Relaxed surfaces of LaBiMgTiO6 (R3)

Miller indices refer to the conventional cell with roughly a = 5.6 Å, c = 13.7 Å. A slab's termination, or an adsorbate's site, needn't be the most stable one. Unless it was free, the lattice is the bulk crystal's, which may come from another functional.

A (01-12) slab (3 Bi, 3 La, 3 Mg, 18 O and 3 Ti atoms), relaxed in r2SCAN with the first 10 atoms held:
30
Lattice="5.6159 0 0 0 5.5955 0 0 0 25.8362" pbc="T T F"
O 5.258 2.347 11.784
O 3.228 5.008 11.892
La 0 5.352 11.965
Bi 2.808 2.798 12.139
O 1.314 3.93 13.407
O 1.607 1.093 13.548
Mg 0 2.429 13.866
Ti 2.808 5.303 13.92
O 3.881 3.509 14
O 4.366 0.734 14.052
O 2.309 5.089 7.845
O 0.484 2.199 7.859
Bi 0.239 0.032 8.095
La 2.728 2.74 8.146
O 4.04 1.323 9.481
O 4.495 4.016 9.558
Mg 2.856 5.321 9.9
O 1.021 0.687 9.982
Ti 5.535 2.518 9.955
O 1.587 3.494 10.078
O 2.498 5.11 15.739
O 0.35 2.41 15.836
La 2.846 2.508 15.939
Bi 5.535 5.379 16.358
O 4.133 1.109 17.433
Ti 0.128 2.496 17.641
O 4.348 3.862 17.574
Mg 2.749 5.215 17.775
O 1.138 0.849 17.859
O 1.507 3.609 17.905

A (01-15) slab (5 Bi, 5 La, 5 Mg, 30 O and 5 Ti atoms), relaxed in r2SCAN with the first 18 atoms held:
50
Lattice="5.6159 0 0 2.8079 9.3006 0 0 0 27.4481" pbc="T T F"
La 2.808 2.347 11.534
Mg 5.616 8.194 12.008
O 4.122 0.448 12.232
O 2.45 4.768 12.474
O 3.881 9.114 12.589
Bi 5.616 5.026 12.988
Ti 5.616 1.471 13.282
O 4.415 2.882 13.535
O 6.036 7.13 13.706
O 1.558 2.342 13.839
La 2.808 7.409 13.919
Mg 2.808 3.956 14.393
O 4.122 5.509 14.617
O 5.258 0.53 14.859
O 6.689 4.875 14.974
Bi 2.808 0.787 15.373
Ti 5.616 6.533 15.667
O 4.415 7.944 15.92
O 5.623 8.532 7.528
Bi 2.596 4.253 8.052
O 1.687 2.18 8.422
Ti 2.823 0.717 8.51
O 6.29 4.656 8.762
O 4.414 1.448 8.884
O 3.059 6.249 8.895
La 5.396 6.836 9.026
Mg 5.617 2.888 9.343
O 3.486 3.995 9.983
O 5.228 9.184 10.107
Bi 2.801 9.262 10.659
Ti 2.786 5.764 10.857
O 6.997 6.956 10.989
O 6.033 2.085 11.132
O 4.21 6.725 11.327
O 3.212 2.865 16.015
O 7.279 7.335 16.215
La 5.572 3.097 16.428
Mg 2.84 9.03 16.843
O 1.367 1.21 16.975
O 5.292 5.606 17.156
O 3.929 0.671 17.271
Bi 2.532 6.1 17.96
Ti 2.81 2.386 18.18
O 1.47 3.675 18.237
O 4.276 3.437 18.534
O 3.266 7.991 18.534
La 5.518 8.522 18.763
Mg 5.644 4.73 18.982
O 6.586 6.404 19.375
O 2.596 1.29 19.561

A (10-14) slab (4 Bi, 4 La, 4 Mg, 24 O and 4 Ti atoms), relaxed in r2SCAN with the first 16 atoms held:
40
Lattice="5.6159 0 0 0 7.9277 0 0 0 26.7916" pbc="T T F"
Bi 2.808 0.015 11.717
La 2.808 3.806 11.962
Ti 0 5.761 12.001
Mg 0 1.743 12.077
O 5.258 7.589 12.171
O 0.42 3.734 12.307
O 1.607 1.432 13.415
O 4.122 5.255 13.376
O 4.366 1.938 13.772
O 1.073 5.85 13.795
Bi 0 3.993 14.515
Ti 2.808 1.812 14.798
La 0 7.784 14.76
Mg 2.808 5.721 14.875
O 2.45 3.64 14.968
O 3.228 7.712 15.104
O 1.488 1.788 8.015
O 4.407 1.811 8.194
O 1.09 5.772 8.23
Bi 0.468 3.797 8.746
La 0.146 7.924 8.971
Ti 2.939 1.772 9.149
Mg 2.76 5.746 9.427
O 2.46 3.716 9.534
O 3.232 7.694 9.467
O 1.313 1.231 10.626
O 4.484 5.354 10.577
O 3.886 1.889 11.01
O 1.63 5.912 11.086
O 4.432 5.402 16.112
O 1.356 1.327 16.182
O 3.821 1.973 16.674
O 1.649 5.984 16.709
Bi 2.879 7.834 17.284
Mg 5.581 1.841 17.399
La 2.705 3.938 17.465
O 5.193 7.659 17.536
Ti 5.375 5.694 17.622
O 0.429 3.761 17.877
O 3.995 5.452 18.715

A (11-20) slab (4 Bi, 4 La, 4 Mg, 24 O and 4 Ti atoms), relaxed in r2SCAN with the first 16 atoms held:
40
Lattice="5.5955 0 0 -0.0407 7.9276 0 0 0 26.6273" pbc="T T F"
O 2.347 7.601 11.52
Mg 2.47 1.756 11.877
Bi 0.021 3.993 11.877
Ti 2.526 5.774 11.877
La 5.352 7.783 11.877
O 2.23 3.745 12.298
O 0.731 5.854 12.951
O 3.971 1.297 13.191
O 3.552 5.906 13.436
O 1.133 1.437 13.484
O 5.165 3.638 14.328
Bi 2.839 0.029 14.685
Ti 5.344 1.81 14.685
La 2.574 3.819 14.685
Mg 5.247 5.72 14.685
O 5.008 7.709 15.106
O 1.386 1.73 8.143
O 3.287 5.804 8.188
O 5.105 3.625 8.792
La 2.583 3.761 8.998
Mg 5.081 5.66 9.114
Bi 2.745 7.74 9.124
Ti 5.495 1.841 9.168
O 5.001 7.76 9.295
O 3.594 1.845 10.089
O 1.171 5.291 10.338
O 0.761 1.911 10.771
O 4.013 5.504 10.824
O 3.559 1.92 15.693
O 1.321 5.556 15.793
O 0.759 1.959 16.278
O 4.004 5.324 16.47
Ti 2.245 5.681 17.34
O 2.652 7.629 17.327
Mg 2.759 1.799 17.506
La 5.192 7.653 17.478
Bi 5.488 3.565 17.689
O 2.15 3.706 17.755
O 4.557 1.743 18.448
O 0.805 5.945 18.457
